Relaxed structures from a DFT study of interstitial F at the threading mixed (a+c) dislocation in GaN (P63mc)

They can include metastable forms and reference structures, such as a clean host or a free molecule. Learned potentials proposed many of the starting structures, and made any amorphous part.

The defect in the dipole's cell (FGa336N336, charge +2, net moment 1 μB), relaxed in r2SCAN:
673
Lattice="19.2073 -19.3712 2.4399 18.9034 19.3712 -3.2153 0 0 10.3674" pbc="T T T"
N 21.726 9.216 -1.765
N 16.993 11.982 -1.812
N 23.357 11.997 -1.78
N 20.198 11.98 -1.726
N 15.565 14.833 -1.691
N 18.786 14.759 -1.603
N 21.956 14.762 -1.608
Ga 28.045 7.461 -1.519
Ga 13.72 10.103 -1.514
Ga 15.313 7.265 -1.36
Ga 26.461 10.17 -1.373
N 20.653 17.538 -1.392
N 17.477 17.569 -1.374
Ga 24.917 7.435 -1.206
Ga 16.924 10.099 -1.236
Ga 23.315 10.162 -1.171
Ga 15.406 12.927 -1.229
Ga 24.958 12.92 -1.175
Ga 26.615 4.738 -1.142
Ga 18.56 7.341 -1.126
Ga 21.764 7.391 -1.08
Ga 20.137 10.127 -1.125
Ga 18.618 12.889 -1.077
Ga 21.804 12.907 -1.063
Ga 20.332 4.614 -0.914
Ga 23.501 4.664 -0.947
Ga 17.251 15.696 -0.921
Ga 20.414 15.674 -0.895
Ga 28.59 2.132 -0.809
Ga 25.425 1.961 -0.72
Ga 19.118 18.457 -0.664
Ga 35.359 0.979 -0.585
Ga 32.234 1.268 -0.573
Ga 19.131 1.826 -0.631
Ga 22.281 1.88 -0.648
Ga 30.298 -0.426 -0.503
Ga 24.161 -0.859 -0.358
Ga 27.236 -0.68 -0.401
N 32.575 4.781 -0.392
N 7.09 4.644 -0.268
Ga 12.854 0.537 -0.123
Ga 34.181 3.791 -0.107
N 10.365 4.575 -0.098
N 8.87 7.395 -0.052
Ga 28.982 -3.184 -0.021
Ga 9.892 0.842 0.041
Ga 3.586 0.923 0.076
Ga 6.746 0.914 0.055
N 10.534 10.196 0.112
N 29.549 4.817 0.246
N 12.129 7.315 0.241
Ga 16.784 -3.8 0.306
Ga 5.455 3.697 0.278
Ga 8.664 3.662 0.345
N 13.734 4.398 0.419
N 27.982 7.481 0.421
Ga 7.214 6.465 0.464
N 13.756 10.135 0.458
F 31.887 -4.635 0.567
Ga 11.937 3.566 0.57
N 15.345 7.263 0.612
N 26.414 10.19 0.57
N 12.207 -4.77 0.72
Ga 31.186 4.116 0.685
Ga 10.435 6.404 0.657
N 24.894 7.425 0.74
N 16.94 10.106 0.729
N 15.428 12.948 0.738
Ga 15.399 -6.587 0.823
N 26.589 4.703 0.8
N 18.576 7.324 0.837
N 20.132 10.132 0.831
N 23.289 10.171 0.779
N 24.91 12.952 0.773
N 10.651 -7.434 0.877
Ga 31.376 -6.494 0.894
N 17.132 4.497 0.931
Ga 29.609 6.625 0.868
N 21.765 7.377 0.873
Ga 12.099 9.181 0.896
N 18.607 12.911 0.883
N 21.773 12.931 0.89
N 20.361 4.58 1.045
N 23.516 4.632 1.003
Ga 13.686 6.272 1.038
N 17.222 15.723 1.038
N 33.49 -1.677 1.094
N 28.65 2.032 1.139
Ga 28.026 9.285 1.053
Ga 13.778 11.977 1.139
N 20.374 15.709 1.059
N 7.563 -7.383 1.237
Ga 13.848 -4.06 1.178
N 25.474 1.899 1.238
Ga 15.311 9.137 1.225
Ga 12.283 -6.581 1.327
N 9.237 -4.663 1.268
N 16.01 1.637 1.349
N 19.163 1.78 1.327
N 22.321 1.84 1.309
Ga 26.505 6.549 1.304
Ga 24.891 9.256 1.342
N 19.074 18.495 1.289
N 30.273 -0.482 1.403
N 35.38 1.025 1.369
N 32.265 1.298 1.361
Ga 28.189 3.863 1.389
Ga 16.969 6.384 1.419
Ga 18.538 9.184 1.43
Ga 16.99 11.951 1.409
Ga 10.7 -9.234 1.491
N 6.18 -4.604 1.507
Ga 33.369 -3.507 1.546
N 27.294 -0.789 1.544
Ga 23.376 6.489 1.517
Ga 21.735 9.224 1.467
Ga 20.196 11.967 1.502
Ga 23.364 11.993 1.455
Ga 15.61 14.76 1.541
N 11.209 -1.983 1.564
N 21.063 -0.961 1.642
N 24.208 -0.91 1.596
Ga 15.598 3.508 1.584
Ga 20.2 6.447 1.555
Ga 18.786 14.736 1.622
Ga 21.949 14.746 1.624
N 8.072 -1.845 1.692
N 14.764 -1.365 1.699
N 17.895 -1.057 1.712
Ga 18.808 3.65 1.742
Ga 25.126 3.759 1.668
Ga 9.176 -6.5 1.779
Ga 10.84 -3.82 1.848
N 4.915 -1.828 1.78
Ga 35.177 -0.841 1.81
N 12.836 0.57 1.805
Ga 21.992 3.705 1.76
N 34.146 3.854 1.825
Ga 17.478 17.538 1.85
Ga 20.641 17.517 1.837
N 23.01 -3.703 1.914
N 26.198 -3.648 1.924
N 29.337 -3.479 1.874
Ga 32.069 -0.622 1.935
N 19.863 -3.748 2.002
N 3.611 0.946 2.03
N 6.771 0.944 2.009
N 9.908 0.887 1.992
Ga 23.949 0.97 2.021
Ga 27.131 1.11 1.963
Ga 30.405 1.585 2.038
N 23.081 -14.722 2.137
N 24.819 -6.452 2.147
Ga 7.785 -3.704 2.142
Ga 17.663 0.83 2.097
Ga 20.793 0.915 2.064
N 19.911 -14.72 2.205
N 21.624 -6.486 2.172
N 16.768 -3.883 2.242
Ga 14.656 0.576 2.248
Ga 33.87 2.002 2.153
N 5.479 3.723 2.235
N 21.638 -11.979 2.273
N 24.836 -11.966 2.257
N 23.275 -9.223 2.254
N 26.495 -9.196 2.318
N 28.069 -6.4 2.303
Ga 4.662 -3.687 2.275
Ga 25.824 -1.759 2.333
Ga 28.953 -1.466 2.29
N 8.696 3.702 2.307
N 16.792 -14.658 2.393
N 18.481 -11.97 2.432
N 20.098 -9.248 2.352
N 18.475 -6.54 2.359
N 30.582 -3.375 2.419
Ga 19.537 -1.883 2.424
Ga 22.683 -1.831 2.356
Ga 12.884 -1.403 2.406
Ga 9.719 -1.001 2.392
N 7.236 6.486 2.423
Ga 16.385 -2.038 2.525
Ga 3.374 -0.918 2.518
Ga 6.54 -0.926 2.467
N 11.972 3.599 2.53
N 31.054 3.734 2.495
Ga 19.63 -18.448 2.561
N 16.941 -9.259 2.61
Ga 24.623 -4.581 2.632
N 10.47 6.429 2.623
Ga 21.489 -15.681 2.742
N 15.341 -11.938 2.744
Ga 21.47 -4.623 2.668
Ga 27.821 -4.522 2.72
Ga 11.573 1.699 2.723
Ga 8.398 1.819 2.738
Ga 5.23 1.853 2.73
Ga 23.231 -7.372 2.828
N 15.343 -6.561 2.761
N 31.406 -6.373 2.837
Ga 18.379 -4.687 2.844
Ga 2.067 1.852 2.76
N 29.549 6.54 2.805
Ga 18.35 -15.671 2.856
Ga 20.07 -12.917 2.947
Ga 23.229 -12.907 2.86
Ga 21.698 -10.154 2.934
Ga 24.874 -10.128 2.91
Ga 20.085 -7.412 2.938
Ga 26.432 -7.336 2.884
Ga 32.672 4.67 2.857
N 12.124 9.189 2.869
Ga 28.085 -10.127 3.045
N 13.793 -9.24 3.001
N 13.731 -3.775 2.996
Ga 7.108 4.611 2.955
N 13.742 6.292 3.016
N 27.978 9.247 2.993
Ga 18.555 -10.163 3.113
Ga 10.368 4.525 3.115
N 13.765 12.025 3.103
Ga 16.946 -12.882 3.178
N 12.21 -11.892 3.187
Ga 16.968 -7.442 3.225
Ga 29.686 -7.31 3.171
N 26.453 6.493 3.247
Ga 8.849 7.362 3.166
N 15.329 9.154 3.197
N 12.221 -6.525 3.266
Ga 15.317 -4.723 3.319
N 28.095 3.742 3.331
N 24.862 9.235 3.288
Ga 10.475 10.142 3.336
Ga 15.417 -10.142 3.439
N 10.644 -9.203 3.432
N 16.99 6.372 3.384
N 18.543 9.188 3.391
N 21.726 9.214 3.42
N 16.985 11.983 3.376
N 23.357 11.995 3.404
N 33.284 -3.577 3.452
N 15.541 3.518 3.524
Ga 29.691 4.754 3.49
N 20.189 6.425 3.511
N 23.345 6.452 3.466
Ga 12.087 7.28 3.451
N 20.198 11.978 3.459
N 15.62 14.816 3.503
Ga 13.837 -12.795 3.583
Ga 31.587 -4.531 3.62
N 25.069 3.691 3.613
N 18.803 14.756 3.584
N 21.963 14.76 3.577
Ga 13.844 -7.444 3.662
N 9.115 -6.459 3.721
N 18.77 3.619 3.7
N 21.948 3.659 3.713
Ga 13.761 4.406 3.652
Ga 28.045 7.457 3.665
Ga 13.703 10.119 3.68
N 10.744 -3.735 3.783
N 35.142 -0.821 3.76
Ga 15.309 7.269 3.826
Ga 26.461 10.168 3.811
N 20.662 17.537 3.793
N 17.494 17.57 3.814
Ga 12.273 -10.101 3.859
N 32.101 -0.606 3.864
N 27.088 0.997 3.919
Ga 16.919 10.099 3.948
Ga 12.357 -4.725 3.966
N 17.619 0.788 4.046
N 20.748 0.864 4.017
N 23.902 0.908 3.976
N 30.308 1.349 3.964
Ga 26.619 4.728 4.044
Ga 24.919 7.431 3.979
Ga 23.315 10.16 4.014
Ga 15.385 12.917 3.961
Ga 24.958 12.919 4.009
Ga 10.718 -7.412 4.122
N 7.717 -3.653 4.087
N 33.858 2.079 4.102
Ga 17.087 4.547 4.145
Ga 18.56 7.341 4.059
Ga 21.766 7.389 4.104
Ga 20.137 10.126 4.06
Ga 18.616 12.886 4.107
Ga 21.804 12.906 4.121
N 4.608 -3.646 4.225
N 28.946 -1.743 4.218
N 14.619 0.548 4.18
Ga 23.507 4.657 4.237
N 22.647 -1.885 4.309
N 25.806 -1.831 4.282
Ga 33.512 -1.727 4.314
N 12.83 -1.325 4.341
Ga 20.335 4.613 4.27
Ga 17.287 15.697 4.286
Ga 20.423 15.674 4.293
N 19.494 -1.939 4.377
N 6.481 -0.878 4.422
N 9.659 -0.946 4.351
Ga 28.605 2.098 4.381
N 19.65 -18.42 4.516
Ga 7.591 -7.381 4.478
Ga 9.269 -4.688 4.513
N 16.386 -2.117 4.474
N 3.322 -0.877 4.471
Ga 22.289 1.876 4.536
Ga 25.446 1.935 4.467
Ga 19.13 18.46 4.522
N 21.427 -4.665 4.619
N 24.615 -4.617 4.588
Ga 35.368 0.98 4.593
Ga 32.226 1.243 4.594
Ga 15.986 1.711 4.572
Ga 19.134 1.825 4.553
N 21.504 -15.658 4.695
Ga 6.179 -4.619 4.744
N 27.879 -4.545 4.677
Ga 30.322 -0.519 4.678
N 11.51 1.789 4.681
N 2.017 1.892 4.712
N 5.185 1.896 4.684
N 8.358 1.871 4.694
N 18.351 -15.643 4.805
N 23.239 -12.889 4.814
N 23.216 -7.386 4.782
N 26.442 -7.342 4.846
N 18.306 -4.745 4.788
Ga 11.157 -2.071 4.798
Ga 24.185 -0.869 4.828
Ga 27.318 -0.776 4.791
N 32.577 4.783 4.788
N 20.061 -12.901 4.896
N 21.685 -10.151 4.885
N 24.883 -10.121 4.867
N 20.043 -7.433 4.885
Ga 8.044 -1.88 4.92
Ga 14.735 -1.285 4.937
Ga 17.873 -0.995 4.935
Ga 21.037 -0.919 4.87
N 7.091 4.645 4.917
N 28.103 -10.128 5.01
Ga 4.894 -1.85 5.01
N 16.912 -12.867 5.119
N 18.519 -10.165 5.057
N 29.682 -7.349 5.124
Ga 22.979 -3.669 5.141
Ga 26.161 -3.611 5.141
Ga 12.855 0.537 5.06
Ga 34.178 3.786 5.073
N 10.366 4.578 5.086
N 8.87 7.399 5.134
N 16.9 -7.476 5.167
Ga 19.845 -3.709 5.235
Ga 9.894 0.843 5.225
Ga 6.749 0.915 5.239
Ga 18.121 -17.501 5.275
N 15.2 -4.816 5.256
Ga 29.408 -3.529 5.284
Ga 3.59 0.924 5.26
N 10.525 10.213 5.311
Ga 19.964 -14.753 5.44
Ga 23.117 -14.75 5.366
N 15.359 -10.168 5.38
Ga 21.615 -6.462 5.404
Ga 24.788 -6.432 5.373
N 29.548 4.817 5.428
N 12.128 7.324 5.425
N 13.761 -12.86 5.522
Ga 21.665 -11.99 5.506
Ga 24.842 -11.98 5.484
Ga 23.273 -9.217 5.484
Ga 26.47 -9.201 5.54
Ga 28.011 -6.399 5.514
N 31.205 -4.507 5.522
Ga 16.787 -3.8 5.489
Ga 5.456 3.698 5.462
Ga 8.665 3.664 5.529
Ga 16.864 -14.708 5.634
Ga 20.119 -9.24 5.589
N 13.769 -7.482 5.601
Ga 18.491 -6.513 5.6
N 13.734 4.403 5.604
Ga 7.215 6.468 5.648
N 27.981 7.481 5.604
N 13.727 10.186 5.648
Ga 18.529 -11.988 5.671
N 12.209 -10.139 5.798
Ga 11.938 3.569 5.754
Ga 10.435 6.408 5.84
N 15.337 7.28 5.796
N 26.412 10.191 5.754
Ga 16.985 -9.271 5.852
Ga 31.267 -6.477 5.904
N 12.208 -4.771 5.903
Ga 31.189 4.127 5.867
N 24.894 7.426 5.923
N 16.929 10.121 5.912
N 15.378 12.966 5.921
Ga 15.401 -11.978 5.986
Ga 15.399 -6.588 6.007
N 26.591 4.703 5.984
N 18.573 7.33 6.02
N 20.126 10.136 6.015
N 23.286 10.172 5.963
N 24.905 12.952 5.957
N 10.651 -7.436 6.061
N 17.13 4.503 6.114
Ga 29.607 6.627 6.051
N 21.764 7.379 6.057
Ga 12.092 9.195 6.078
N 18.586 12.917 6.065
N 21.764 12.932 6.073
Ga 13.848 -9.269 6.246
N 20.361 4.583 6.229
N 23.518 4.631 6.187
Ga 13.684 6.28 6.222
Ga 28.025 9.286 6.237
N 17.131 15.719 6.233
N 20.341 15.707 6.246
N 33.549 -1.601 6.273
N 28.663 2.028 6.329
Ga 13.697 12.063 6.306
Ga 12.278 -11.93 6.431
N 7.563 -7.385 6.42
Ga 13.849 -4.062 6.361
N 25.484 1.894 6.422
Ga 15.296 9.163 6.404
Ga 12.283 -6.582 6.511
N 9.238 -4.664 6.452
N 32.267 1.327 6.535
N 16.01 1.64 6.532
N 19.164 1.782 6.511
N 22.324 1.84 6.492
Ga 26.504 6.548 6.487
Ga 24.888 9.258 6.525
N 19.054 18.492 6.474
N 30.314 -0.531 6.589
N 35.394 1.045 6.553
Ga 28.191 3.86 6.568
Ga 16.964 6.393 6.601
Ga 18.529 9.193 6.613
Ga 16.96 11.97 6.59
Ga 23.358 11.996 6.639
Ga 10.7 -9.236 6.675
N 6.183 -4.605 6.691
Ga 33.527 -3.419 6.694
N 11.21 -1.983 6.748
N 27.33 -0.813 6.732
Ga 20.198 6.45 6.738
Ga 23.375 6.489 6.7
Ga 21.731 9.227 6.651
Ga 20.182 11.974 6.685
Ga 15.439 14.779 6.714
N 21.066 -0.96 6.825
N 24.216 -0.91 6.781
Ga 15.598 3.511 6.767
Ga 25.129 3.756 6.847
Ga 18.734 14.739 6.809
Ga 21.93 14.748 6.808
N 8.074 -1.845 6.876
N 14.765 -1.363 6.882
N 17.896 -1.055 6.895
Ga 18.807 3.652 6.925
Ga 21.992 3.706 6.943
Ga 9.176 -6.501 6.963
Ga 10.841 -3.821 7.032
N 4.919 -1.828 6.965
Ga 35.215 -0.81 7.01
N 12.836 0.571 6.989
N 34.148 3.866 7.006
Ga 17.447 17.535 7.037
Ga 20.625 17.516 7.021
N 23.008 -3.702 7.095
N 26.191 -3.652 7.101
Ga 32.113 -0.56 7.115
Ga 27.144 1.085 7.129
N 18.068 -17.457 7.227
N 19.862 -3.748 7.185
N 3.614 0.947 7.214
N 6.773 0.945 7.193
N 9.908 0.887 7.176
Ga 20.794 0.916 7.246
Ga 23.953 0.97 7.202
Ga 30.411 1.604 7.222
N 23.082 -14.721 7.32
N 24.814 -6.454 7.332
Ga 7.787 -3.704 7.326
N 29.379 -3.491 7.274
Ga 17.664 0.831 7.28
Ga 33.879 2.018 7.335
N 19.912 -14.72 7.389
N 24.837 -11.965 7.441
N 23.274 -9.223 7.437
N 21.622 -6.486 7.356
N 16.767 -3.882 7.425
Ga 28.991 -1.568 7.427
Ga 14.657 0.577 7.431
N 5.482 3.725 7.419
N 21.638 -11.979 7.456
N 20.097 -9.248 7.535
N 26.492 -9.193 7.502
N 18.474 -6.54 7.543
N 28.051 -6.388 7.483
Ga 4.665 -3.688 7.46
Ga 22.686 -1.83 7.536
Ga 25.836 -1.763 7.502
N 8.697 3.704 7.491
N 16.791 -14.661 7.577
N 18.481 -11.971 7.615
Ga 19.538 -1.882 7.606
Ga 12.885 -1.403 7.589
Ga 9.719 -1 7.576
N 7.242 6.495 7.608
Ga 19.636 -18.446 7.744
Ga 31.159 -4.35 7.665
Ga 16.386 -2.037 7.708
Ga 3.379 -0.918 7.702
Ga 6.542 -0.926 7.651
N 11.973 3.601 7.714
N 31.055 3.746 7.675
N 16.941 -9.259 7.794
Ga 21.468 -4.623 7.85
Ga 24.618 -4.581 7.802
N 10.472 6.433 7.806
Ga 21.49 -15.68 7.926
N 15.341 -11.938 7.927
N 15.343 -6.56 7.945
N 31.313 -6.3 7.885
Ga 27.813 -4.5 7.874
Ga 11.573 1.699 7.907
Ga 8.399 1.82 7.922
Ga 2.072 1.854 7.944
Ga 5.232 1.855 7.914
Ga 18.352 -15.67 8.039
Ga 23.23 -12.906 8.044
Ga 23.229 -7.373 8.011
Ga 18.379 -4.686 8.027
Ga 32.675 4.675 8.043
N 29.55 6.547 7.988
Ga 20.07 -12.916 8.131
Ga 21.698 -10.154 8.118
Ga 24.874 -10.126 8.094
Ga 20.084 -7.412 8.122
Ga 26.43 -7.329 8.067
Ga 7.111 4.615 8.139
N 12.131 9.194 8.051
Ga 28.083 -10.119 8.232
N 13.792 -9.239 8.185
N 13.73 -3.774 8.179
N 13.743 6.293 8.2
N 27.978 9.25 8.177
Ga 18.554 -10.163 8.296
Ga 29.678 -7.271 8.339
Ga 10.368 4.527 8.299
N 13.786 12.01 8.288
Ga 16.945 -12.884 8.361
N 12.21 -11.892 8.371
Ga 16.968 -7.442 8.408
N 26.451 6.5 8.43
Ga 8.857 7.375 8.35
N 15.341 9.147 8.374
N 12.22 -6.524 8.45
Ga 15.316 -4.722 8.503
N 33.022 -3.565 8.519
N 28.093 3.762 8.509
N 24.862 9.238 8.471
Ga 10.499 10.172 8.514
Ga 15.417 -10.142 8.622
N 10.643 -9.203 8.616
N 16.992 6.371 8.566
N 23.343 6.457 8.649
Ga 12.088 7.281 8.635
N 18.546 9.188 8.573
N 15.541 3.519 8.707
Ga 29.693 4.763 8.673
N 20.189 6.426 8.694
Ga 13.838 -12.793 8.767
Ga 13.844 -7.443 8.845
N 25.063 3.705 8.793
Ga 13.76 4.405 8.835
N 9.113 -6.459 8.905
N 18.769 3.62 8.883
N 21.945 3.662 8.896
Ga 12.272 -10.1 9.043
N 10.742 -3.735 8.967
N 35.103 -0.827 8.956
N 32.073 -0.569 9.05
Ga 12.356 -4.724 9.15
N 27.062 1.045 9.087
N 30.308 1.407 9.15
N 17.617 0.789 9.229
N 20.743 0.865 9.199
N 23.892 0.916 9.158
Ga 10.717 -7.411 9.306
N 7.712 -3.654 9.271
N 33.861 2.09 9.283
Ga 17.086 4.546 9.328
N 4.595 -3.647 9.41
N 28.881 -1.573 9.369
N 14.618 0.548 9.364
N 22.634 -1.885 9.49
N 25.785 -1.816 9.461
Ga 33.442 -1.732 9.502
N 12.828 -1.326 9.524
N 9.656 -0.946 9.535
N 19.488 -1.939 9.56
N 6.476 -0.878 9.606
N 19.656 -18.418 9.7
Ga 7.588 -7.38 9.662
Ga 9.266 -4.688 9.696
N 16.384 -2.117 9.657
N 3.312 -0.878 9.655
N 21.414 -4.668 9.801
N 24.577 -4.622 9.763
N 27.789 -4.526 9.846
Ga 15.984 1.712 9.756
N 21.507 -15.656 9.879
Ga 6.171 -4.619 9.928
N 11.508 1.788 9.864
N 2.012 1.89 9.896
N 5.182 1.895 9.868
N 8.356 1.87 9.878
N 18.355 -15.635 9.988
N 23.242 -12.886 9.998
N 23.219 -7.387 9.967
N 26.465 -7.326 10.034
N 18.301 -4.746 9.971
Ga 11.156 -2.071 9.982
N 20.063 -12.899 10.08
N 21.688 -10.15 10.069
N 24.89 -10.114 10.052
N 20.044 -7.433 10.069
Ga 8.04 -1.88 10.104
Ga 14.733 -1.285 10.121
Ga 17.869 -0.994 10.118
Ga 21.028 -0.917 10.053
N 18.52 -10.164 10.241
N 28.12 -10.101 10.197
Ga 4.887 -1.85 10.194
N 16.914 -12.863 10.302
N 29.766 -7.243 10.334
Ga 22.954 -3.668 10.326
Ga 26.07 -3.595 10.334
N 16.9 -7.476 10.351
N 15.198 -4.815 10.44
Ga 19.837 -3.709 10.42
Ga 18.131 -17.49 10.461
Ga 19.968 -14.749 10.624
Ga 23.119 -14.747 10.55
N 15.359 -10.166 10.563
Ga 21.615 -6.463 10.588
Ga 24.791 -6.433 10.557
N 13.762 -12.856 10.706
Ga 21.667 -11.989 10.69
Ga 24.845 -11.975 10.667
Ga 23.276 -9.217 10.668
Ga 26.477 -9.19 10.725
Ga 28.033 -6.37 10.712
Ga 16.867 -14.703 10.818
Ga 20.12 -9.24 10.773
N 13.769 -7.481 10.785
Ga 18.491 -6.513 10.784
Ga 18.531 -11.986 10.855
N 12.209 -10.136 10.981
Ga 16.985 -9.27 11.036
Ga 15.402 -11.976 11.17
Ga 13.849 -9.268 11.429
Ga 12.279 -11.927 11.615
N 18.062 -17.459 12.412
